Relaxed structures from a DFT study of CH2CCCHCHCHCC adsorbed on Al/Ir-terminated IrAl(110)

They can include metastable forms and reference structures, such as a clean host or a free molecule. Learned potentials proposed many of the starting structures, and made any amorphous part.

A slab (Al32C8H5Ir32), relaxed in rev-vdW-DF2 with the first 32 atoms held:
77
Lattice="10.4141 0 0 -3.4714 9.8185 0 0 0 22.5" pbc="T T F"
Ir 0.868 1.227 6
Al 3.471 1.227 6
Ir 6.075 1.227 6
Al 8.678 1.227 6
Al 0 3.682 6
Ir 2.603 3.682 6
Al 5.207 3.682 6
Ir 7.81 3.682 6
Ir -0.868 6.136 6
Al 1.736 6.136 6
Ir 4.339 6.136 6
Al 6.943 6.136 6
Al -1.736 8.591 6
Ir 0.868 8.591 6
Al 3.471 8.591 6
Ir 6.075 8.591 6
Al 0 0 8.126
Ir 2.603 0 8.126
Al 5.207 0 8.126
Ir 7.81 0 8.126
Ir -0.868 2.455 8.126
Al 1.736 2.455 8.126
Ir 4.339 2.455 8.126
Al 6.943 2.455 8.126
Al -1.736 4.909 8.126
Ir 0.868 4.909 8.126
Al 3.471 4.909 8.126
Ir 6.075 4.909 8.126
Ir -2.603 7.364 8.126
Al 0 7.364 8.126
Ir 2.603 7.364 8.126
Al 5.207 7.364 8.126
Al 3.45 1.241 10.243
Ir 6.06 1.221 10.191
Ir 0.813 1.256 10.244
Ir 2.565 3.713 10.228
Ir 7.836 3.65 10.216
Ir 4.368 6.113 10.221
Ir -0.861 6.155 10.23
Ir 0.864 8.602 10.19
Al 3.48 8.582 10.24
Ir 6.114 8.565 10.236
Al 8.654 1.191 10.275
Al 0.005 3.685 10.28
Al 5.192 3.668 10.271
Al 6.943 6.13 10.288
Al 1.765 6.163 10.262
Al -1.73 8.617 10.299
Ir 2.612 0.078 12.278
Ir 4.284 2.424 12.267
Ir 6.053 4.889 12.317
Al 8.643 4.914 12.302
Ir 0.9 4.951 12.344
Ir 2.636 7.415 12.264
Ir 4.295 9.761 12.27
Al 6.803 2.332 12.447
Ir 9.493 2.441 12.39
Ir 7.754 7.404 12.417
Al 10.396 0.012 12.481
Al 1.716 2.476 12.517
Al 3.488 4.915 12.486
Al 5.183 7.355 12.534
Al 0.102 7.575 12.451
Al 5.199 0.019 12.64
C -0.236 5.777 13.693
C 8.293 3.28 13.879
C 7.265 4.198 13.924
C -1.321 6.522 13.903
C 9.346 2.629 14.585
C -2.371 7.047 14.719
H -0.286 3.244 15.039
H 9.117 1.695 15.105
C 6.789 4.896 15.121
H -2.186 8.031 15.158
C 7.119 6.184 15.43
H 6.065 4.364 15.746
H 6.614 6.645 16.284

A slab (Al32C8H5Ir32), relaxed in rev-vdW-DF2 with the first 32 atoms held:
77
Lattice="10.4141 0 0 -3.4714 9.8185 0 0 0 22.5" pbc="T T F"
Ir 0.868 1.227 6
Al 3.471 1.227 6
Ir 6.075 1.227 6
Al 8.678 1.227 6
Al 0 3.682 6
Ir 2.603 3.682 6
Al 5.207 3.682 6
Ir 7.81 3.682 6
Ir -0.868 6.136 6
Al 1.736 6.136 6
Ir 4.339 6.136 6
Al 6.943 6.136 6
Al -1.736 8.591 6
Ir 0.868 8.591 6
Al 3.471 8.591 6
Ir 6.075 8.591 6
Al 0 0 8.126
Ir 2.603 0 8.126
Al 5.207 0 8.126
Ir 7.81 0 8.126
Ir -0.868 2.455 8.126
Al 1.736 2.455 8.126
Ir 4.339 2.455 8.126
Al 6.943 2.455 8.126
Al -1.736 4.909 8.126
Ir 0.868 4.909 8.126
Al 3.471 4.909 8.126
Ir 6.075 4.909 8.126
Ir -2.603 7.364 8.126
Al 0 7.364 8.126
Ir 2.603 7.364 8.126
Al 5.207 7.364 8.126
Ir 0.893 1.208 10.216
Ir 6.074 1.22 10.24
Ir 2.658 3.647 10.231
Al 0.008 3.69 10.241
Ir 7.813 3.697 10.183
Ir -0.872 6.143 10.192
Ir 4.325 6.146 10.211
Al 6.94 6.158 10.248
Ir 6.034 8.633 10.245
Al 3.457 1.196 10.283
Al 8.688 1.257 10.268
Al 5.231 3.709 10.274
Al 1.738 6.109 10.26
Al -1.757 8.595 10.305
Ir 0.83 8.577 10.256
Al 3.468 8.572 10.288
Ir -0.86 2.515 12.264
Ir 0.85 4.884 12.255
Ir 6.123 4.965 12.279
Ir 2.703 7.223 12.34
Ir 7.785 7.344 12.287
Al 1.715 9.67 12.324
Ir 7.811 0.042 12.405
Ir 4.356 2.407 12.364
Al 1.668 2.528 12.438
Al 7.021 2.611 12.416
Al -0.082 7.267 12.448
Al 10.375 0.012 12.479
Ir 2.473 0.143 12.504
Al 3.511 4.85 12.487
Al 5.236 7.365 12.535
Al -1.72 4.93 12.64
C 1.61 7.893 13.847
C 6.616 0.824 13.908
C 5.406 1.435 13.872
C 0.685 8.583 14.353
C 4.201 1.889 14.502
C 7.6 0.064 14.602
C 3.015 0.998 14.588
C -0.468 9.382 14.589
H 3.832 8.925 15.039
H 8.38 0.613 15.136
H 2.15 1.47 15.066
H -1.321 8.889 15.066
H 4.231 2.731 15.2

A slab (Al32C8H5Ir32), relaxed in rev-vdW-DF2 with the first 32 atoms held:
77
Lattice="10.4141 0 0 -3.4714 9.8185 0 0 0 22.5" pbc="T T F"
Ir 0.868 1.227 6
Al 3.471 1.227 6
Ir 6.075 1.227 6
Al 8.678 1.227 6
Al 0 3.682 6
Ir 2.603 3.682 6
Al 5.207 3.682 6
Ir 7.81 3.682 6
Ir -0.868 6.136 6
Al 1.736 6.136 6
Ir 4.339 6.136 6
Al 6.943 6.136 6
Al -1.736 8.591 6
Ir 0.868 8.591 6
Al 3.471 8.591 6
Ir 6.075 8.591 6
Al 0 0 8.126
Ir 2.603 0 8.126
Al 5.207 0 8.126
Ir 7.81 0 8.126
Ir -0.868 2.455 8.126
Al 1.736 2.455 8.126
Ir 4.339 2.455 8.126
Al 6.943 2.455 8.126
Al -1.736 4.909 8.126
Ir 0.868 4.909 8.126
Al 3.471 4.909 8.126
Ir 6.075 4.909 8.126
Ir -2.603 7.364 8.126
Al 0 7.364 8.126
Ir 2.603 7.364 8.126
Al 5.207 7.364 8.126
Ir 0.925 1.21 10.218
Ir 6.127 1.201 10.234
Al 0.001 3.685 10.227
Ir 2.605 3.68 10.205
Al 5.209 3.682 10.24
Ir 7.807 3.684 10.202
Ir -0.91 6.146 10.211
Ir 4.29 6.151 10.226
Ir 6.046 8.617 10.232
Al 3.502 1.248 10.291
Al 8.705 1.253 10.273
Al 1.711 6.116 10.274
Al 6.918 6.131 10.276
Al -1.745 8.581 10.276
Ir 0.856 8.601 10.252
Al 3.466 8.579 10.271
Ir -0.819 2.521 12.254
Ir 4.383 2.505 12.277
Ir 0.831 4.845 12.266
Ir 6.041 4.866 12.27
Ir 7.792 7.365 12.323
Al 0.073 0.138 12.39
Al 5.293 0.155 12.444
Al -0.099 7.185 12.43
Al 5.173 7.229 12.437
Ir 2.578 7.346 12.359
Ir -0.877 9.816 12.41
Ir 4.388 9.8 12.377
Al 1.778 2.476 12.544
Al 6.988 2.482 12.52
Al 3.44 4.882 12.546
Al 8.629 4.898 12.577
C 1.433 8.158 13.729
C 6.818 8.339 13.926
C 0.352 8.913 13.922
C 5.596 8.998 13.872
C -0.734 9.591 14.594
C 4.615 9.766 14.569
H 8.381 0.903 15.014
H 3.055 0.718 15.056
H 3.817 9.229 15.091
C -2.857 8.251 15.196
C -1.66 8.812 15.462
H 7.049 7.716 16.008
H -1.294 8.71 16.492
